Relaxed crystal structures

LaBi3TeO8 (Cm), relaxed in r2SCAN:
{"group": "Cm", "cell": {"a": 13.435, "b": 3.954, "c": 9.547, "beta": 116.44}, "sites": [["La", "2a", 0, 0, 0], ["Bi", "2a", 0.8767, 0.5, 0.6225], ["Bi", "2a", 0.1, 0.5, 0.4067], ["Bi", "2a", 0.7229, 0.5, 0.8451], ["Te", "2a", 0.2753, 0.5, 0.1875], ["O", "2a", 0.888, 0.5, 0.8635], ["O", "2a", 0.1189, 0.5, 0.063], ["O", "2a", 0.9635, 0, 0.7212], ["O", "2a", 0.0439, 0, 0.2674], ["O", "2a", 0.7926, 0, 0.9681], ["O", "2a", 0.2536, 0, 0.128], ["O", "2a", 0.7045, 0.5, 0.5946], ["O", "2a", 0.2467, 0.5, 0.3853]]}

LaV3O9 (P63/m), relaxed in r2SCAN:
{"group": "P6_3/m", "cell": {"a": 11.632, "c": 3.666}, "sites": [["La", "2c", "1/3", "2/3", 0.25], ["V", "6h", 0.4399, 0.0645, 0.25], ["O", "6h", 0.0087, 0.2935, 0.25], ["O", "6h", 0.0696, 0.5696, 0.25], ["O", "6h", 0.5032, 0.2341, 0.25]]}

LaNb3O9 (P63/m), relaxed in r2SCAN:
{"group": "P6_3/m", "cell": {"a": 11.66, "c": 3.842}, "sites": [["La", "2c", "1/3", "2/3", 0.25], ["Nb", "6h", 0.4303, 0.0671, 0.25], ["O", "6h", 0.2627, 0.9864, 0.25], ["O", "6h", 0.501, 0.9261, 0.25], ["O", "6h", 0.5037, 0.2512, 0.25]]}

LaTa3O9 (P63/m), relaxed in r2SCAN:
{"group": "P6_3/m", "cell": {"a": 11.798, "c": 3.826}, "sites": [["La", "2c", "1/3", "2/3", 0.25], ["Ta", "6h", 0.433, 0.0674, 0.25], ["O", "6h", 0.2658, 0.9858, 0.25], ["O", "6h", 0.5025, 0.929, 0.25], ["O", "6h", 0.5059, 0.25, 0.25]]}

LaSb3O9 (P21/m), relaxed in r2SCAN:
{"group": "P2_1/m", "cell": {"a": 5.554, "b": 7.553, "c": 8.031, "beta": 93.4}, "sites": [["La", "2e", 0.0324, 0.25, 0.4369], ["Sb", "2a", 0, 0, 0], ["Sb", "4f", 0.4736, 0.0053, 0.7012], ["O", "2e", 0.0993, 0.25, 1.0007], ["O", "2e", 0.3618, 0.25, 0.6646], ["O", "2e", 0.4352, 0.25, 0.3072], ["O", "4f", 0.1542, 0.5464, 0.7823], ["O", "4f", 0.2755, 0.5347, 0.4724], ["O", "4f", 0.31, 0.5606, 0.1163]]}

LaTa3O9 (P21/m), relaxed in r2SCAN:
{"group": "P2_1/m", "cell": {"a": 5.489, "b": 7.6, "c": 8.212, "beta": 92.32}, "sites": [["La", "2e", 0.0332, 0.25, 0.4348], ["Ta", "2a", 0, 0, 0], ["Ta", "4f", 0.4751, 0.0068, 0.6999], ["O", "2e", 0.0785, 0.25, 0.9875], ["O", "2e", 0.3637, 0.25, 0.6641], ["O", "2e", 0.4489, 0.25, 0.3121], ["O", "4f", 0.1595, 0.5504, 0.7888], ["O", "4f", 0.27, 0.535, 0.4682], ["O", "4f", 0.3126, 0.5449, 0.1237]]}

La2Ta3Nb3O18 (P-6), relaxed in r2SCAN:
{"group": "P-6", "cell": {"a": 11.719, "c": 3.834}, "sites": [["La", "1f", "2/3", "1/3", 0.5], ["La", "1c", "1/3", "2/3", 0], ["Nb", "3j", 0.4242, 0.0713, 0], ["Ta", "3k", 0.5613, 0.9366, 0.5], ["O", "3j", 0.2581, 0.9962, 0], ["O", "3j", 0.5052, 0.2549, 0], ["O", "3j", 0.4953, 0.9289, 0], ["O", "3k", 0.73, 0.0234, 0.5], ["O", "3k", 0.4954, 0.7536, 0.5], ["O", "3k", 0.4912, 0.0737, 0.5]]}
